Relaxed point defects in Ca3B2O6 (R-3c)

Each is one defect in a periodic cell, named by the atoms that it adds and removes. Nearby atoms may have rearranged, and its site needn't be the most stable one. Unless it was free, the lattice is the bulk crystal's, which may come from another functional.

One Ca vacancy (B16Ca23O48, net moment 1.9 μB), relaxed in r2SCAN:
87
Lattice="0 9.9581 3.9248 8.624 -4.9791 3.9248 8.624 4.9791 -3.9248" pbc="T T T"
O 9.962 5.123 -2.783
B 8.614 5.006 -2.615
O 7.817 6.147 -2.617
O 8.017 3.757 -2.524
Ca 7.073 7.674 -1.018
Ca 7.073 2.284 -0.945
O 11.592 2.545 -0.652
O 13.763 3.593 -0.728
O 9.251 8.701 -0.654
O 13.561 1.254 -0.582
B 12.95 2.494 -0.634
O 2.921 2.613 -0.582
O 5.072 3.65 -0.627
B 8.647 9.945 -0.553
O 7.271 10.036 -0.558
O 4.905 1.271 -0.522
B 4.298 2.507 -0.548
O 9.419 11.093 -0.539
O 8.017 6.201 0.561
O 7.817 3.811 0.655
B 8.614 4.952 0.652
O 9.962 4.835 0.821
Ca 9.887 2.5 0.913
Ca 14.317 5.193 0.871
Ca 10.257 7.168 0.852
Ca 14.478 -0.206 1.011
Ca 1.263 2.479 1.05
Ca 5.854 5.185 0.951
Ca 5.537 9.958 0.981
Ca 5.693 -0.214 1.091
Ca 10.257 12.748 1.11
O 7.988 -1.247 1.327
O 5.68 7.581 1.335
O 3.524 8.617 1.252
O 12.19 8.661 1.303
B 8.588 -0.007 1.371
O 9.968 0.09 1.355
O 7.815 1.133 1.36
O 3.704 6.235 1.394
B 4.302 7.484 1.357
O 14.341 7.619 1.382
B 12.966 7.532 1.478
O 12.366 6.324 1.641
O 11.545 2.366 2.545
B 12.922 2.472 2.511
O 4.937 3.725 2.545
O 13.529 3.708 2.484
O 9.419 8.823 2.501
O 7.271 9.881 2.521
B 8.647 9.972 2.515
O 13.696 1.329 2.589
O 2.968 2.434 2.614
B 4.326 2.485 2.597
O 9.251 11.216 2.616
O 5.139 1.386 2.69
Ca 7.151 -2.697 2.948
Ca 11.676 0 2.944
Ca 7.151 2.697 2.939
Ca 7.419 7.5 2.911
Ca 11.388 10.105 2.889
Ca 2.744 10.162 2.928
Ca 2.764 4.832 2.998
Ca 11.368 4.775 2.959
Ca 16.043 7.437 2.976
O 7.243 5.094 3.292
O 9.383 6.142 3.348
O 9.212 3.754 3.416
B 8.62 5 3.378
O 3.742 8.613 4.246
B 4.342 7.405 4.409
O 7.815 -1.133 4.527
O 9.968 -0.09 4.532
B 8.588 0.007 4.516
O 5.717 7.318 4.505
B 12.926 7.453 4.531
O 12.328 8.702 4.493
O 7.988 1.247 4.56
O 3.566 6.276 4.584
O 12.148 6.32 4.635
O 14.304 7.357 4.552
Ca 10.162 2.301 4.933
Ca 5.581 4.979 4.906
Ca 10.162 7.657 4.878
B 8.62 4.958 6.434
O 9.212 6.204 6.396
O 9.383 3.816 6.464
O 7.243 4.864 6.52
